Relaxed structures: P63/mmc Co(10-10) on Pnma MoO3(100)

3 cells of Co(10-10) on 2 of MoO3(100), with [0001] along [001]; the film is strained by −0.3% and −2.5% in the plane and +1.6% along its normal. The learned potential PET-MAD placed the film on the substrate, for up to three pairs of terminations. DFT then relaxed up to 6 Å on each side of the interface, with the rest of the substrate held and the rest of the film rigid, and the same atoms of each slab alone.

The interface (Co36Mo12O36), relaxed in r2SCAN+rVV10:
84
Lattice="0 3.9015 0 -7.3737 0 0 0 0 48" pbc="T T F"
O -6.455 0.112 7.392
O -2.768 0.112 7.392
Mo -6.454 0.282 9.048
Mo -2.768 0.282 9.048
O -6.456 2.015 9.265
O -2.769 2.015 9.265
O -4.612 3.886 9.589
O -0.925 3.886 9.589
O -6.456 0.001 11.426
O -2.769 0.001 11.426
O -4.614 1.88 11.726
O -0.927 1.88 11.726
Mo -4.61 3.609 11.954
Mo -0.923 3.609 11.954
O -4.609 3.767 13.619
O -0.922 3.767 13.619
O -6.452 1.817 14.213
O -2.765 1.817 14.213
Mo -6.452 1.651 15.879
Mo -2.765 1.651 15.879
O -6.452 3.819 16.102
O -2.765 3.819 16.102
O -4.609 1.95 16.41
O -0.922 1.95 16.41
O -6.452 1.951 18.23
O -2.765 1.951 18.23
O -4.609 0.082 18.538
O -0.922 0.082 18.538
Mo -4.609 2.25 18.761
Mo -0.922 2.25 18.761
O -4.609 2.085 20.427
O -0.922 2.085 20.427
O -6.452 0.134 21.022
O -2.765 0.134 21.022
Mo -6.467 0.304 22.683
Mo -2.754 0.304 22.682
O -6.46 2.043 22.891
O -2.758 2.044 22.891
O -4.611 0.027 23.255
O -0.924 0.02 23.265
O -6.486 0.033 25.001
O -2.722 0.033 25
O -4.606 1.905 25.326
Mo -4.604 3.658 25.431
O -0.919 1.923 25.533
Mo -0.918 3.69 25.573
O -4.606 3.855 27.185
O -0.919 3.866 27.405
Co -7.053 3.894 28.908
Co -2.161 3.894 28.908
Co -4.607 3.9 28.984
Co -5.847 1.949 29.721
Co -3.367 1.949 29.721
Co -0.92 1.946 29.733
Co -5.843 3.896 31.123
Co -3.371 3.896 31.123
Co -0.92 3.896 31.051
Co -4.607 1.947 31.85
Co -7.07 1.948 31.859
Co -2.145 1.948 31.859
Co -7.069 3.897 33.261
Co -4.607 3.897 33.271
Co -2.145 3.897 33.261
Co -5.836 1.947 34.004
Co -3.379 1.947 34.004
Co -0.92 1.947 34.01
Co -5.836 3.897 35.423
Co -3.378 3.897 35.423
Co -0.92 3.897 35.423
Co -7.065 1.946 36.147
Co -4.607 1.946 36.147
Co -2.149 1.946 36.147
Co -7.065 3.897 37.593
Co -4.607 3.897 37.593
Co -2.149 3.897 37.593
Co -5.836 1.946 38.316
Co -3.378 1.946 38.316
Co -0.92 1.946 38.316
Co -5.836 3.897 39.763
Co -3.378 3.897 39.763
Co -0.92 3.897 39.763
Co -7.065 1.946 40.486
Co -4.607 1.946 40.486
Co -2.149 1.946 40.486

The strained slab of P63/mmc Co(10-10) alone (Co36), relaxed in r2SCAN+rVV10:
36
Lattice="0 3.9015 0 -7.3737 0 0 0 0 25.6" pbc="T T F"
Co -7.066 3.792 7.1
Co -4.608 3.792 7.1
Co -2.151 3.792 7.1
Co -5.837 1.841 7.75
Co -3.379 1.841 7.75
Co -0.921 1.841 7.75
Co -5.837 3.792 9.188
Co -3.379 3.792 9.188
Co -0.921 3.792 9.188
Co -7.066 1.841 9.921
Co -4.608 1.841 9.921
Co -2.15 1.841 9.921
Co -7.066 3.792 11.361
Co -4.608 3.792 11.361
Co -2.151 3.792 11.361
Co -5.837 1.841 12.091
Co -3.379 1.841 12.091
Co -0.921 1.841 12.091
Co -5.837 3.792 13.523
Co -3.379 3.792 13.523
Co -0.921 3.792 13.523
Co -7.066 1.841 14.246
Co -4.608 1.841 14.246
Co -2.151 1.841 14.246
Co -7.066 3.792 15.693
Co -4.608 3.792 15.693
Co -2.151 3.792 15.693
Co -5.837 1.841 16.416
Co -3.379 1.841 16.416
Co -0.921 1.841 16.416
Co -5.837 3.792 17.862
Co -3.379 3.792 17.862
Co -0.921 3.792 17.862
Co -7.066 1.841 18.585
Co -4.608 1.841 18.585
Co -2.151 1.841 18.585
